Relaxed surfaces of B4N3O5H7 (P21)

Miller indices refer to the conventional cell with roughly a = 10.0 Å, b = 9.1 Å, c = 3.7 Å, beta = 105.2°. A slab's termination, or an adsorbate's site, needn't be the most stable one. Unless it was free, the lattice is the bulk crystal's, which may come from another functional.

A (001) slab (32 B, 56 H, 24 N and 40 O atoms), relaxed in r2SCAN+rVV10:
152
Lattice="9.0954 0 0 0 10.047 0 0 0 26.2279" pbc="T T F"
H 7.587 6.921 6.434
H 7.448 1.856 6.571
H 7.509 4.402 6.554
O 7.945 7.818 6.569
H 7.485 9.364 6.638
O 7.772 2.759 6.766
O 7.829 5.296 6.777
O 7.753 0.244 6.852
B 0.081 7.776 7.194
B 9.062 0.25 7.298
B 9.054 2.699 7.291
B 0.032 5.237 7.272
O 0.556 1.479 7.546
N 0.615 3.945 7.531
N 0.683 6.5 7.483
N 0.659 9.064 7.495
H 1.551 3.914 7.916
H 1.591 6.5 7.926
H 1.584 9.117 7.902
H 6.083 0.646 8.122
H 6.087 3.245 8.072
H 6.08 5.847 8.113
N 5.165 0.701 8.544
N 5.166 3.259 8.49
N 5.158 5.817 8.529
O 5.124 8.286 8.597
B 4.543 4.528 8.74
B 4.557 1.987 8.787
B 4.506 9.51 8.809
B 4.534 7.062 8.85
O 3.236 4.473 9.21
O 3.297 1.942 9.349
O 3.202 9.494 9.267
O 3.272 6.994 9.422
H 2.886 0.364 9.453
H 2.93 2.835 9.48
H 2.913 5.361 9.459
H 2.913 7.895 9.571
H 7.432 0.917 9.948
H 7.453 3.453 10.025
H 7.482 5.977 9.98
H 7.44 8.44 10.019
O 7.785 1.818 10.11
O 7.853 6.87 10.099
O 7.785 4.344 10.249
O 7.749 9.36 10.204
B 9.068 1.75 10.633
B 0.024 6.825 10.648
B 0.005 4.285 10.696
B 9.055 9.349 10.653
O 0.574 0.527 10.868
N 0.613 2.996 10.912
N 0.646 5.553 10.912
N 0.627 8.111 10.904
H 1.544 2.967 11.309
H 1.563 5.561 11.338
H 1.546 8.161 11.325
H 6.129 2.259 11.527
H 6.108 4.855 11.549
H 6.11 9.704 11.54
N 5.204 2.268 11.934
N 5.176 4.825 11.945
N 5.185 9.756 11.948
O 5.138 7.294 11.996
B 4.563 3.536 12.148
B 4.576 0.996 12.186
B 4.538 6.071 12.233
B 4.516 8.518 12.196
O 3.242 3.478 12.58
O 3.203 8.506 12.625
O 3.298 0.949 12.706
H 2.927 1.842 12.826
H 2.91 4.368 12.808
O 3.26 6.003 12.768
H 2.89 9.427 12.802
H 2.9 6.905 12.909
H 7.448 9.971 13.318
H 7.458 2.461 13.42
H 7.474 4.988 13.402
H 7.438 7.45 13.425
O 7.808 0.826 13.46
O 7.846 5.88 13.522
O 7.79 3.351 13.647
O 7.75 8.37 13.602
B 9.085 0.759 13.995
B 0.028 5.833 14.042
B 9.064 8.359 14.032
B 0.015 3.294 14.08
O 0.59 9.582 14.232
N 0.628 2.004 14.283
N 0.656 4.561 14.294
N 0.638 7.121 14.28
H 1.56 1.975 14.679
H 1.582 4.571 14.701
H 1.563 7.173 14.688
H 6.111 1.269 14.89
H 6.092 3.862 14.919
H 6.094 8.715 14.903
N 5.194 1.277 15.316
N 5.161 3.834 15.316
N 5.175 8.765 15.324
O 5.122 6.303 15.36
B 4.552 2.545 15.532
B 4.571 0.005 15.58
B 4.52 5.08 15.595
B 4.507 7.527 15.575
O 3.237 2.486 15.979
O 3.201 7.517 16.024
O 3.237 5.012 16.118
O 3.306 10.006 16.129
H 2.935 0.853 16.247
H 2.905 3.377 16.203
H 2.893 8.437 16.209
H 2.884 5.913 16.28
H 7.477 3.994 16.748
H 7.461 8.982 16.656
H 7.461 1.469 16.769
H 7.434 6.466 16.775
O 7.82 9.883 16.805
O 7.844 4.887 16.879
O 7.784 2.357 17.018
O 7.75 7.382 16.961
B 0.009 4.843 17.441
B 9.053 7.367 17.418
B 9.082 9.814 17.378
B 9.091 2.301 17.488
O 0.576 8.591 17.631
N 0.61 1.013 17.699
N 0.618 3.571 17.738
N 0.617 6.128 17.683
H 1.532 0.983 18.115
H 1.536 6.184 18.106
H 1.54 3.584 18.156
H 6.139 0.329 18.302
H 6.098 2.916 18.312
H 6.132 7.76 18.326
N 5.231 0.329 18.745
N 5.163 2.885 18.696
O 5.104 5.351 18.682
N 5.207 7.813 18.733
B 4.506 4.131 18.937
B 4.514 6.58 18.93
B 4.58 1.592 18.956
B 4.629 9.101 19.034
O 3.205 6.586 19.376
O 3.282 1.533 19.451
O 3.224 4.071 19.462
H 2.938 7.512 19.59
H 2.961 2.428 19.674
H 2.901 4.974 19.657
O 3.397 9.059 19.659
H 3.039 9.955 19.794

A (011) slab (32 B, 56 H, 24 N and 40 O atoms), relaxed in r2SCAN+rVV10 with the first 65 atoms held:
152
Lattice="10.047 0 0 -1.0725 9.6962 0 0 0 25.0445" pbc="T T F"
H -0.333 4.005 10.785
H 2.267 3.983 10.779
H 4.862 4.011 10.802
N -0.285 5.015 10.842
N 2.274 4.993 10.836
N 4.831 5.022 10.849
B 1.002 5.669 10.849
B 3.542 5.668 10.818
B 8.524 5.727 10.846
O 3.486 7.056 10.76
O 8.512 7.108 10.79
H -0.615 7.464 10.847
B 1.826 0.887 10.935
O 7.3 5.075 10.879
B 6.076 5.72 10.894
O 0.956 7.048 10.88
O 6.011 7.104 10.948
H 1.847 7.44 10.859
H 4.378 7.445 10.853
B 4.36 0.897 11.026
B 6.9 0.878 11.002
B 9.425 0.924 10.966
H 6.914 7.489 10.95
O 0.602 0.407 11.365
N 3.071 0.386 11.423
N 8.187 0.385 11.433
N 5.628 0.372 11.451
H 1.968 9.344 12.116
H 7.163 9.351 12.132
H 4.563 9.338 12.151
H -0.084 3.359 12.893
H 2.452 3.389 12.996
H 4.982 3.381 12.995
H 7.444 3.407 12.988
O 0.819 3.068 13.145
O 5.874 3.069 13.233
O 3.343 3.153 13.319
O 8.364 3.173 13.263
H 1.194 5.148 13.931
H 8.641 5.169 13.937
O 2.414 8.22 13.912
O 7.44 8.272 13.942
H 3.789 5.175 13.954
N 1.201 6.157 13.988
N 3.759 6.186 14.001
O 6.228 6.24 14.031
N 8.689 6.179 13.994
B -0.071 6.834 14
B 2.47 6.832 13.97
B 5.004 6.884 14.045
B 7.451 6.892 13.998
O -0.117 8.212 14.032
H 0.775 8.604 14.011
H 3.305 8.609 14.005
H 8.36 8.628 13.999
B 0.753 2.051 14.087
B 8.353 2.088 14.118
O 4.938 8.269 14.1
H 5.841 8.654 14.102
B 5.828 2.042 14.154
B 3.287 2.061 14.178
O 9.577 1.571 14.517
N 4.556 1.537 14.603
N 7.115 1.549 14.584
N 1.999 1.55 14.574
H 7.103 0.887 6.541
H 2.04 1 6.563
H 4.582 0.971 6.603
H 9.55 1.004 6.654
O 7.999 0.598 6.795
O 0.431 0.813 6.934
O 2.942 0.759 6.859
O 5.475 0.755 6.934
H 3.335 2.828 7.564
H 0.735 2.861 7.569
H 5.939 2.851 7.589
N 3.345 3.838 7.61
N 0.787 3.869 7.64
B 2.075 4.521 7.613
B 4.617 4.513 7.631
O 2.043 5.901 7.605
O 4.561 5.894 7.614
H 2.95 6.268 7.568
H 5.455 6.287 7.624
N 5.904 3.859 7.674
O 8.373 3.919 7.719
B -0.454 4.581 7.683
O -0.472 5.956 7.684
H 0.437 6.325 7.666
B 7.147 4.564 7.753
H 7.971 6.333 7.779
B 6.884 9.348 7.799
B -0.639 9.449 7.819
B 1.809 9.44 7.798
B 4.346 9.4 7.84
O 7.076 5.939 7.863
O 0.588 8.964 8.245
N 3.055 8.925 8.271
N 5.611 8.88 8.279
N 8.171 8.904 8.279
H 3.023 8.171 8.946
H 5.613 8.16 8.988
H 8.219 8.177 8.982
H 0.998 2.199 9.732
H 3.532 2.222 9.834
H 6.062 2.213 9.827
H 8.521 2.243 9.833
O 1.895 1.912 10.007
O 6.949 1.905 10.086
O 9.439 2.012 10.118
O 4.418 1.992 10.175
H 1.966 0.8 15.253
H 4.564 0.79 15.284
H 7.167 0.805 15.267
H 8.913 4.532 16.025
H 3.925 4.549 16.136
H 1.401 4.566 16.143
H 6.396 4.575 16.116
O -0.237 4.246 16.304
O 4.814 4.243 16.394
O 7.308 4.339 16.407
O 2.283 4.34 16.496
H 0.168 6.315 17.14
O 1.382 9.389 17.143
O 6.416 9.437 17.132
H 0.824 0.055 17.246
H 3.354 0.073 17.159
H 5.89 0.122 17.174
H 8.408 0.092 17.192
B -0.31 3.233 17.241
H 2.758 6.348 17.151
H 7.608 6.333 17.173
N 0.17 7.323 17.213
N 7.657 7.342 17.221
N 2.727 7.359 17.177
O 5.194 7.41 17.164
B 1.436 7.999 17.174
B 8.944 7.993 17.248
B 3.973 8.056 17.165
B 6.421 8.055 17.171
O 3.911 9.442 17.179
B 4.768 3.23 17.323
B 7.295 3.263 17.268
O 8.905 9.372 17.336
B 2.225 3.256 17.358
N 6.056 2.734 17.749
O 8.518 2.749 17.675
N 0.935 2.746 17.753
N 3.495 2.751 17.805
H 0.886 1.99 18.418
H 6.109 1.988 18.425
H 3.497 1.997 18.474

A (021) slab (40 B, 70 H, 30 N and 50 O atoms), relaxed in r2SCAN+rVV10 with the first 72 atoms held:
190
Lattice="10.047 0 0 -2.1449 11.3085 0 0 0 27.2042" pbc="T T F"
O 0.602 1.175 11.35
N 3.071 1.17 11.411
N 5.628 1.166 11.442
N 8.187 1.172 11.421
O 2.414 9.388 11.618
O 7.44 9.447 11.632
H -1.687 9.804 11.587
H 0.775 9.784 11.606
H 3.305 9.788 11.599
O -0.117 9.414 11.736
H 5.841 9.857 11.68
O 4.938 9.487 11.785
H -0.084 4.436 11.995
H 2.452 4.493 12.085
H 4.982 4.485 12.086
H 7.444 4.508 12.073
B -0.071 8.081 12.09
B 2.47 8.071 12.061
B 5.004 8.142 12.119
B 7.451 8.136 12.071
H 3.04 0.655 12.282
H 5.635 0.659 12.318
H 8.235 0.666 12.296
O 0.819 4.226 12.318
N 1.201 7.428 12.266
N -1.358 7.45 12.266
N 3.759 7.459 12.27
O 6.228 7.519 12.284
O 5.874 4.252 12.402
O 8.364 4.36 12.401
O 3.343 4.357 12.461
H 1.194 6.442 12.492
H 3.789 6.475 12.507
H 8.641 6.465 12.492
B 0.753 3.512 13.505
B 8.353 3.556 13.525
B 3.287 3.547 13.59
B 5.828 3.522 13.572
O -0.47 3.171 14.052
N 1.999 3.167 14.113
N 4.556 3.162 14.145
N 7.115 3.169 14.123
O 3.486 0.076 14.321
O 8.512 0.135 14.335
H 1.847 0.472 14.308
H 4.378 0.476 14.301
H 9.432 0.492 14.29
O 0.956 0.102 14.438
H 6.914 0.545 14.382
O 6.011 0.175 14.487
H -1.156 6.432 14.697
H 1.379 6.489 14.788
H 3.91 6.482 14.788
H 6.372 6.505 14.775
B -1.143 10.078 14.792
B 1.397 10.068 14.763
B 3.932 10.139 14.821
B 6.379 10.133 14.773
H 1.968 2.651 14.984
H 4.563 2.656 15.02
H 7.163 2.662 14.999
O -0.253 6.223 15.02
N 0.129 9.425 14.968
N 7.617 9.447 14.968
N 2.686 9.456 14.973
O 5.155 9.515 14.986
O 4.801 6.248 15.104
O 7.292 6.357 15.104
O 2.271 6.353 15.164
H 0.122 8.439 15.195
H 2.717 8.472 15.21
H 7.569 8.461 15.195
H 2.143 0.665 6.714
H 4.667 0.64 6.77
H 7.164 0.624 6.792
H 9.655 0.645 6.765
O 0.531 0.437 7.033
O 3.04 0.432 7.027
O 5.564 0.414 7.088
O 8.074 0.407 7.085
B -1.618 10.906 8.12
B 0.827 10.897 8.111
B 3.36 10.867 8.168
B 5.898 10.877 8.178
O -0.396 10.495 8.633
H 1.906 7.73 8.735
N 4.629 10.45 8.708
N 2.07 10.468 8.678
N 7.189 10.497 8.707
H -0.608 7.83 8.84
H 4.414 7.758 8.777
O 1.003 7.391 8.898
O 3.52 7.383 8.901
H 6.928 7.856 8.928
O 8.534 7.479 8.982
O 6.034 7.503 9.127
H 0.998 2.367 9.238
H 3.537 2.391 9.311
H 6.055 2.384 9.317
B 1.035 6.073 9.302
B 3.577 6.068 9.318
H 8.505 2.484 9.372
B 6.107 6.158 9.426
B 8.554 6.159 9.364
N 2.304 5.415 9.495
N -0.254 5.46 9.524
H 4.634 9.847 9.518
H 2.031 9.866 9.489
H 7.235 9.915 9.531
O 1.892 2.213 9.605
N 4.865 5.457 9.555
O 7.333 5.535 9.591
O 6.945 2.219 9.679
O 4.418 2.309 9.724
O 9.431 2.357 9.695
H 2.294 4.432 9.731
H -0.307 4.471 9.729
H 4.9 4.467 9.758
B 1.825 1.509 10.792
B 9.426 1.553 10.813
B 4.36 1.529 10.868
B 6.899 1.507 10.855
B -0.32 5.493 16.19
B 7.282 5.533 16.207
B 2.216 5.524 16.271
B 4.755 5.495 16.252
O 8.504 5.148 16.745
N 0.926 5.145 16.802
N 3.483 5.132 16.827
N 6.043 5.139 16.807
H 0.804 2.444 17.027
H 3.337 2.445 16.998
H 8.388 2.472 17.011
O 2.441 2.064 17.083
O 7.47 2.118 17.088
H 5.871 2.509 17.057
O -0.085 2.094 17.221
O 4.969 2.149 17.199
H 7.807 8.406 17.368
H 5.29 8.471 17.441
B 2.5 0.745 17.509
B 5.035 0.806 17.536
B 7.481 0.805 17.512
H 0.295 8.471 17.473
H 2.819 8.453 17.47
B -0.041 0.756 17.557
H 0.89 4.593 17.648
N 1.232 0.105 17.736
N 3.788 0.132 17.715
N 8.719 0.128 17.743
O 6.258 0.184 17.71
H 3.486 4.586 17.676
H 6.093 4.594 17.656
O -1.347 8.209 17.724
O 3.704 8.226 17.809
O 6.199 8.318 17.793
O 1.173 8.347 17.883
H -0.918 10.421 17.928
H 1.674 10.457 17.949
H 6.525 10.45 17.957
B 6.182 7.504 18.902
B 8.624 7.471 18.888
B 1.113 7.524 18.993
B 3.655 7.489 18.966
O 7.405 7.116 19.435
N -0.177 7.136 19.512
N 4.944 7.122 19.509
N 2.383 7.152 19.559
H 2.202 4.375 19.71
H 4.737 4.428 19.7
H 7.255 4.405 19.736
O 1.304 4.01 19.83
O 3.832 4.068 19.823
O 6.335 4.053 19.797
H -0.332 4.375 19.767
O 8.826 4.035 19.975
B 1.358 2.688 20.243
B 3.897 2.741 20.209
B 6.339 2.741 20.22
B 8.865 2.697 20.304
H -0.225 6.575 20.348
N 2.65 2.074 20.426
O 5.115 2.118 20.403
H 2.385 6.598 20.402
H 4.998 6.577 20.355
N 0.092 2.049 20.479
N 7.576 2.069 20.472
H 0.096 1.064 20.696
H 2.699 1.099 20.677
H 7.525 1.095 20.724
